Relaxed structures: P4/mmm TaRu(111) on Fm-3m KF(100)

4 cells of TaRu(111) on 5 of KF(100), with [1-10] along [01-3]; the film is strained by +4.2% and −3.0% in the plane and −0.2% along its normal. The learned potential PET-MAD placed the film on the substrate, for up to three pairs of terminations. DFT then relaxed up to 6 Å on each side of the interface, with the rest of the substrate held and the rest of the film rigid, and the same atoms of each slab alone.

The interface (35 F, 35 K, 28 Ru and 28 Ta atoms), relaxed in r2SCAN+rVV10:
126
Lattice="3.7311 7.4622 0 -7.4622 3.7311 0 0 0 43.2" pbc="T T F"
K 0 0 6.663
F -1.866 1.864 6.685
K -3.731 3.731 6.663
K 0 3.731 6.663
F -5.597 5.595 6.685
F -1.866 5.595 6.685
F 1.865 5.595 6.685
K -3.731 7.462 6.663
K 0 7.462 6.663
F -1.866 9.326 6.685
F 0.004 0.005 9.296
K -1.857 1.873 9.309
F -3.728 3.736 9.296
F 0.004 3.737 9.296
K -5.588 5.604 9.309
K -1.857 5.604 9.309
K 1.875 5.604 9.309
F -3.728 7.468 9.296
F 0.004 7.468 9.296
K -1.857 9.335 9.309
K 0 0 11.953
F -1.866 1.866 11.953
K -3.731 3.731 11.953
K 0 3.731 11.953
F -5.597 5.597 11.953
F -1.866 5.597 11.953
F 1.866 5.597 11.953
K -3.731 7.462 11.953
K 0 7.462 11.953
F -1.866 9.328 11.953
F 0 0 14.591
K -1.866 1.866 14.591
F -3.731 3.731 14.591
F 0 3.731 14.591
K -5.597 5.597 14.591
K -1.866 5.597 14.591
K 1.866 5.597 14.591
F -3.731 7.462 14.591
F 0 7.462 14.591
K -1.866 9.328 14.591
K 0 0 17.229
F -1.866 1.866 17.229
K -3.731 3.731 17.229
K 0 3.731 17.229
F -5.597 5.597 17.229
F -1.866 5.597 17.229
F 1.866 5.597 17.229
K -3.731 7.462 17.229
K 0 7.462 17.229
F -1.866 9.328 17.229
K -1.835 1.84 19.726
F -3.77 3.799 19.91
F 0.01 3.841 19.859
K -5.701 5.608 19.905
K -1.907 5.649 19.875
K 1.908 5.636 19.908
F -0.004 7.411 19.885
F -3.638 11.105 19.864
F -3.785 7.446 19.998
K -1.802 9.281 20.012
F -1.64 1.801 22.069
K -3.282 3.634 22.54
K -0.245 4.037 22.521
K 0.285 7.482 22.672
K -3.555 11.046 22.674
K -4.205 7.16 22.775
F 1.985 5.579 22.933
F -2.034 5.863 22.918
F -1.284 9.426 22.996
F -6.383 5.839 23.169
Ta -2.349 5.84 25.116
Ta -0.921 9.508 25.121
Ta 0.424 2.084 25.209
Ta 2.081 5.714 25.152
Ru -4.456 4.451 25.844
Ru 1.983 8.203 25.854
Ru -0.066 4.548 25.979
Ru -2.924 8.29 25.977
Ta -2.291 3.175 26.628
Ta -0.286 7.161 26.632
Ta -6.836 3.431 26.729
Ta -5.015 6.893 26.696
Ru -2.433 5.736 27.632
Ru 2.196 5.752 27.655
Ru 0.048 2.185 27.796
Ru -0.892 9.602 27.785
Ta 1.593 8.235 28.543
Ta -4.798 4.736 28.577
Ta -0.17 4.751 28.578
Ta -3.092 8.225 28.6
Ru -2.36 3.355 29.417
Ru -3.326 10.852 29.466
Ru -5.394 7.196 29.581
Ru -0.68 7.198 29.555
Ta -0.026 2.198 30.404
Ta -2.824 5.929 30.404
Ta 1.84 5.929 30.404
Ta -0.959 9.66 30.404
Ru -5.084 4.727 31.309
Ru -0.42 4.727 31.309
Ru -3.219 8.458 31.309
Ru 1.445 8.458 31.309
Ta -2.698 3.535 32.193
Ta -5.496 7.266 32.193
Ta -0.832 7.266 32.193
Ta -3.631 10.997 32.193
Ru -0.321 2.345 33.142
Ru -3.119 6.076 33.142
Ru 1.545 6.076 33.142
Ru -1.254 9.807 33.142
Ta -5.29 4.831 34.069
Ta -0.626 4.831 34.069
Ta -3.424 8.562 34.069
Ta 1.24 8.562 34.069
Ru -2.896 3.631 34.816
Ru 1.768 3.631 34.816
Ru -1.03 7.362 34.816
Ru 3.634 7.362 34.816
Ta -0.334 2.356 35.861
Ta -3.133 6.087 35.861
Ta 1.531 6.087 35.861
Ta -1.267 9.818 35.861
Ru -5.432 4.895 36.478
Ru -0.768 4.895 36.478
Ru -3.567 8.626 36.478
Ru 1.097 8.626 36.478

The strained slab of P4/mmm TaRu(111) alone (28 Ru and 28 Ta atoms), relaxed in r2SCAN+rVV10:
56
Lattice="3.7311 7.4622 0 -7.4622 3.7311 0 0 0 25.6" pbc="T T F"
Ta 2.184 5.848 7.137
Ta -0.678 9.455 7.137
Ta 0.271 1.987 7.233
Ta -2.469 5.839 7.233
Ru -4.528 4.461 7.883
Ru 0.139 4.461 7.882
Ru -2.848 8.284 7.969
Ru 1.818 8.286 7.968
Ta -0.336 6.901 8.628
Ta -3.032 10.838 8.631
Ta -2.138 3.408 8.668
Ta -5.049 6.913 8.671
Ru 2.256 5.73 9.576
Ru -0.54 9.466 9.576
Ru 0.061 2.138 9.755
Ru -2.714 5.916 9.755
Ta -4.901 4.484 10.566
Ta -0.108 4.748 10.564
Ta 1.589 8.226 10.571
Ta -2.935 8.502 10.572
Ru -2.335 3.368 11.405
Ru -5.138 7.095 11.407
Ru -0.689 7.195 11.547
Ru -3.48 10.945 11.548
Ta -0.018 2.207 12.395
Ta -2.816 5.938 12.395
Ta 1.848 5.938 12.395
Ta -0.951 9.669 12.395
Ru -5.076 4.736 13.301
Ru -0.413 4.736 13.301
Ru -3.211 8.467 13.301
Ru 1.453 8.467 13.301
Ta -2.69 3.544 14.185
Ta -5.489 7.275 14.185
Ta -0.825 7.275 14.185
Ta -3.623 11.006 14.185
Ru -0.313 2.354 15.134
Ru -3.111 6.085 15.134
Ru 1.553 6.085 15.134
Ru -1.246 9.816 15.134
Ta -5.282 4.84 16.061
Ta -0.618 4.84 16.061
Ta -3.416 8.571 16.061
Ta 1.247 8.571 16.061
Ru -2.888 3.64 16.807
Ru 1.776 3.64 16.807
Ru -1.023 7.372 16.807
Ru 3.641 7.372 16.807
Ta -0.327 2.365 17.852
Ta -3.125 6.097 17.852
Ta 1.539 6.097 17.852
Ta -1.259 9.828 17.852
Ru -5.424 4.904 18.47
Ru -0.761 4.905 18.47
Ru -3.559 8.636 18.47
Ru 1.105 8.636 18.47

The interface (35 F, 35 K, 28 Ru and 28 Ta atoms), relaxed in r2SCAN+rVV10:
126
Lattice="3.7311 7.4622 0 -7.4622 3.7311 0 0 0 43.2" pbc="T T F"
K 0 0 6.763
F -1.866 1.864 6.786
K -3.731 3.731 6.763
K 0 3.731 6.763
F -5.597 5.595 6.786
F -1.866 5.595 6.786
F 1.865 5.595 6.786
K -3.731 7.462 6.763
K 0 7.462 6.763
F -1.866 9.326 6.786
F 0.004 0.005 9.397
K -1.857 1.873 9.41
F -3.728 3.736 9.397
F 0.004 3.737 9.397
K -5.588 5.604 9.41
K -1.857 5.604 9.41
K 1.875 5.604 9.41
F -3.728 7.468 9.397
F 0.004 7.468 9.397
K -1.857 9.335 9.41
K 0 0 12.053
F -1.866 1.866 12.053
K -3.731 3.731 12.053
K 0 3.731 12.053
F -5.597 5.597 12.053
F -1.866 5.597 12.053
F 1.866 5.597 12.053
K -3.731 7.462 12.053
K 0 7.462 12.053
F -1.866 9.328 12.053
F 0 0 14.692
K -1.866 1.866 14.692
F -3.731 3.731 14.692
F 0 3.731 14.692
K -5.597 5.597 14.692
K -1.866 5.597 14.692
K 1.866 5.597 14.692
F -3.731 7.462 14.692
F 0 7.462 14.692
K -1.866 9.328 14.692
K 0 0 17.33
F -1.866 1.866 17.33
K -3.731 3.731 17.33
K 0 3.731 17.33
F -5.597 5.597 17.33
F -1.866 5.597 17.33
F 1.866 5.597 17.33
K -3.731 7.462 17.33
K 0 7.462 17.33
F -1.866 9.328 17.33
K -1.857 1.904 19.912
F -3.76 3.73 19.949
K -1.846 5.57 19.923
K 1.882 5.559 19.928
K -1.866 9.288 19.925
F 0.067 3.716 20.009
K -5.576 5.595 20.035
F -3.749 7.446 20.026
F 0.062 7.43 19.965
F 3.714 7.447 19.966
F -1.916 1.81 22.443
F -1.638 5.539 22.4
F -2.001 9.354 22.445
K 0.021 0.087 22.55
K -3.75 3.667 22.593
K -0.06 7.568 22.593
K -0.093 3.589 22.838
F -5.511 5.671 22.846
K -3.443 7.253 22.857
F 2.074 5.066 23.775
Ru -5.331 5.373 25.209
Ru -2.328 2.262 25.395
Ru -0.724 5.872 25.442
Ru -2.877 9.84 25.359
Ta 1.962 4.852 25.773
Ta -0.157 0.992 26.043
Ta -2.915 4.764 26.043
Ta -0.842 8.417 26.039
Ru 0.003 3.469 26.768
Ru -3.222 7.287 26.839
Ru 1.487 7.149 26.939
Ru -4.839 3.408 27.033
Ta -5.38 5.968 27.643
Ta -3.449 9.792 27.718
Ta -2.474 2.382 27.807
Ta -0.754 5.886 27.812
Ru 1.921 4.719 28.608
Ru -0.219 1.105 28.748
Ru -0.915 8.429 28.651
Ru -3.033 4.884 28.781
Ta -5.197 3.549 29.608
Ta -0.379 3.628 29.571
Ta 1.372 7.222 29.587
Ta -3.257 7.361 29.56
Ru -2.715 2.362 30.508
Ru -5.514 6.093 30.508
Ru -0.85 6.093 30.508
Ru -3.648 9.824 30.508
Ta -0.312 1.16 31.414
Ta -3.11 4.891 31.414
Ta 1.554 4.891 31.414
Ta -1.244 8.622 31.414
Ru -5.406 3.705 32.338
Ru -0.742 3.705 32.338
Ru -3.541 7.437 32.338
Ru 1.123 7.436 32.338
Ta -2.97 2.489 33.23
Ta -5.768 6.22 33.23
Ta -1.104 6.22 33.23
Ta -3.902 9.951 33.23
Ru -0.62 1.311 34.093
Ru -3.418 5.042 34.093
Ru 1.246 5.042 34.093
Ru -1.552 8.773 34.093
Ta -5.623 3.814 35.183
Ta -0.959 3.814 35.183
Ta -3.758 7.545 35.183
Ta 0.906 7.545 35.183
Ru -3.151 2.58 35.83
Ru -5.95 6.311 35.83
Ru -1.286 6.311 35.83
Ru -4.084 10.042 35.83
Ta -0.615 1.313 36.599
Ta -3.413 5.044 36.599
Ta 1.25 5.044 36.599
Ta -1.548 8.775 36.599

The strained slab of P4/mmm TaRu(111) alone (28 Ru and 28 Ta atoms), relaxed in r2SCAN+rVV10:
56
Lattice="3.7311 7.4622 0 -7.4622 3.7311 0 0 0 25.6" pbc="T T F"
Ru -2.266 2.272 7.203
Ru -5.196 5.741 7.203
Ru -0.486 5.722 7.238
Ru -3.154 9.71 7.237
Ta -0.073 0.976 7.837
Ta 1.992 4.687 7.802
Ta -2.842 4.765 7.837
Ta -0.841 8.348 7.801
Ru -4.773 3.329 8.708
Ru -0.083 3.383 8.708
Ru -3.105 7.216 8.742
Ru 1.54 7.177 8.743
Ta -2.445 2.334 9.602
Ta -5.352 5.847 9.602
Ta -0.686 5.849 9.61
Ta -3.377 9.794 9.61
Ru 1.979 4.666 10.411
Ru -0.833 8.371 10.411
Ru -0.204 1.058 10.603
Ru -2.986 4.821 10.602
Ta -5.119 3.442 11.44
Ta -0.38 3.591 11.44
Ta 1.396 7.183 11.416
Ta -3.195 7.327 11.416
Ru -2.699 2.325 12.349
Ru -5.497 6.056 12.349
Ru -0.833 6.056 12.349
Ru -3.631 9.787 12.349
Ta -0.295 1.123 13.254
Ta -3.093 4.854 13.254
Ta 1.571 4.854 13.254
Ta -1.228 8.585 13.254
Ru -5.389 3.669 14.179
Ru -0.726 3.669 14.179
Ru -3.524 7.4 14.179
Ru 1.14 7.4 14.179
Ta -2.953 2.452 15.07
Ta -5.751 6.183 15.07
Ta -1.087 6.183 15.07
Ta -3.886 9.914 15.07
Ru -0.603 1.274 15.934
Ru -3.401 5.005 15.934
Ru 1.263 5.005 15.934
Ru -1.536 8.737 15.934
Ta -5.606 3.777 17.024
Ta -0.942 3.777 17.024
Ta -3.741 7.508 17.024
Ta 0.923 7.508 17.024
Ru -3.135 2.543 17.671
Ru -5.933 6.274 17.671
Ru -1.269 6.275 17.671
Ru -4.067 10.006 17.671
Ta -0.598 1.276 18.44
Ta -3.397 5.007 18.44
Ta 1.267 5.007 18.44
Ta -1.531 8.739 18.44
